Relaxed structures from a DFT study of AlCl3 adsorbed on Si(100)-(2×1), with one OH and one H on each dimer, and every OH on the same side of the row

They can include metastable forms and reference structures, such as a clean host or a free molecule. Learned potentials proposed many of the starting structures, and made any amorphous part.

A slab (AlCl3H24O4Si56), relaxed in r2SCAN+rVV10 with the first 32 atoms held:
88
Lattice="10.8715 0 0 0 10.8715 0 0 0 32" pbc="T T F"
H 0.806 0.806 5.006
H 6.239 0.804 5
H 1.912 1.912 5.006
H 7.35 1.914 5
H 3.524 3.524 5.006
H 8.957 3.522 5
H 4.63 4.63 5.006
H 10.068 4.632 5
H 0.804 6.239 5
H 6.242 6.242 5.006
H 7.348 7.348 5.006
H 1.914 7.35 5
H 3.522 8.957 5
H 8.959 8.959 5.006
H 4.632 10.068 5
H 10.066 10.066 5.006
Si 0 0 5.928
Si 5.436 0 5.928
Si 2.718 2.718 5.928
Si 8.154 2.718 5.928
Si 0 5.436 5.928
Si 5.436 5.436 5.928
Si 2.718 8.154 5.928
Si 8.154 8.154 5.928
Si 4.077 1.359 7.287
Si 9.513 1.359 7.287
Si 1.359 4.077 7.287
Si 6.795 4.077 7.287
Si 4.077 6.795 7.287
Si 9.513 6.795 7.287
Si 1.359 9.513 7.287
Si 6.795 9.513 7.287
Si 8.134 0.028 8.646
Si 5.472 2.701 8.64
Si 10.845 2.739 8.644
Si 8.163 5.408 8.646
Si 2.697 5.463 8.643
Si 0.024 8.147 8.644
Si 5.412 8.173 8.646
Si 2.733 10.838 8.642
Si 1.337 1.335 9.917
Si 4.102 4.094 9.909
Si 6.777 6.781 9.931
Si 9.521 9.531 9.932
Si 6.81 1.373 10.086
Si 9.496 4.064 10.08
Si 1.364 6.811 10.073
Si 4.071 9.505 10.081
Si 2.771 2.668 11.161
Si 8.181 8.123 11.205
Si 10.849 0.022 11.304
Si 5.421 5.44 11.295
Si 10.856 5.448 11.432
Si 5.449 10.869 11.448
Si 8.157 2.72 11.527
Si 2.717 8.152 11.503
Si 1.462 3.991 12.55
Si 6.878 9.418 12.64
Si 4.031 1.42 12.703
Si 9.45 6.858 12.725
Si 6.73 4.16 12.773
Si 4.122 6.735 12.811
Si 1.285 9.582 12.75
Si 9.546 1.292 12.855
Si 0.603 2.244 13.842
Si 2.255 0.497 13.938
Si 4.93 3.205 13.947
Si 3.166 4.853 13.904
Si 7.651 5.972 13.961
Si 5.955 7.699 13.957
Si 10.374 8.638 13.958
Si 8.6 10.281 13.984
H 10.734 8.238 15.35
H 2.62 0.198 15.351
H 5.224 2.829 15.36
O 0.436 2.993 15.419
O 2.365 4.963 15.391
H 8.034 5.662 15.366
O 5.554 8.227 15.472
O 7.889 10.413 15.475
H 1.081 3.737 15.559
H 6.145 8.907 15.823
Cl 8.253 2.811 16.164
H 2.833 5.294 16.165
H 8.446 10.78 16.178
Al 10.243 2.516 16.837
Cl 10.608 0.416 17.019
Cl 0.068 3.749 18.386

A slab (AlCl3H24O4Si56), relaxed in r2SCAN+rVV10 with the first 32 atoms held:
88
Lattice="10.8715 0 0 0 10.8715 0 0 0 32" pbc="T T F"
H 0.806 0.806 5.006
H 6.239 0.804 5
H 1.912 1.912 5.006
H 7.35 1.914 5
H 3.524 3.524 5.006
H 8.957 3.522 5
H 4.63 4.63 5.006
H 10.068 4.632 5
H 0.804 6.239 5
H 6.242 6.242 5.006
H 7.348 7.348 5.006
H 1.914 7.35 5
H 3.522 8.957 5
H 8.959 8.959 5.006
H 4.632 10.068 5
H 10.066 10.066 5.006
Si 0 0 5.928
Si 5.436 0 5.928
Si 2.718 2.718 5.928
Si 8.154 2.718 5.928
Si 0 5.436 5.928
Si 5.436 5.436 5.928
Si 2.718 8.154 5.928
Si 8.154 8.154 5.928
Si 4.077 1.359 7.287
Si 9.513 1.359 7.287
Si 1.359 4.077 7.287
Si 6.795 4.077 7.287
Si 4.077 6.795 7.287
Si 9.513 6.795 7.287
Si 1.359 9.513 7.287
Si 6.795 9.513 7.287
Si 8.13 0.019 8.646
Si 5.451 2.684 8.642
Si 10.852 2.745 8.646
Si 8.191 5.418 8.639
Si 2.691 5.456 8.644
Si 0.01 8.125 8.646
Si 5.415 8.18 8.643
Si 2.742 10.865 8.644
Si 1.368 1.377 9.932
Si 4.056 4.053 9.917
Si 6.821 6.812 9.909
Si 9.496 9.498 9.93
Si 6.79 1.351 10.082
Si 9.529 4.09 10.085
Si 1.343 6.782 10.08
Si 4.083 9.529 10.073
Si 5.491 5.386 11.161
Si 0.029 10.84 11.204
Si 2.696 2.739 11.304
Si 8.141 8.158 11.295
Si 8.168 2.714 11.448
Si 2.704 8.166 11.432
Si 0.004 5.437 11.527
Si 5.436 10.87 11.503
Si 4.182 6.709 12.549
Si 9.599 1.263 12.638
Si 6.751 4.137 12.703
Si 1.298 9.576 12.725
Si 4.004 1.428 12.751
Si 9.45 6.878 12.773
Si 6.843 9.453 12.812
Si 1.393 4.009 12.854
Si 3.322 4.962 13.84
Si 4.974 3.215 13.937
Si 7.65 5.923 13.947
Si 5.886 7.57 13.903
Si 2.221 0.483 13.959
Si 0.447 2.127 13.984
Si 10.371 8.69 13.962
Si 8.675 10.417 13.958
H 2.582 0.083 15.35
H 5.339 2.918 15.351
H 7.948 5.548 15.36
O 3.155 5.713 15.415
O 5.083 7.683 15.389
H 10.755 8.377 15.366
O 8.277 0.079 15.471
O 10.601 2.261 15.472
H 3.799 6.459 15.554
H 8.868 0.761 15.82
H 0.279 2.641 16.174
Cl 0.107 5.526 16.187
H 5.55 8.012 16.165
Al 2.103 5.228 16.839
Cl 2.466 3.127 17.003
Cl 2.815 6.455 18.385
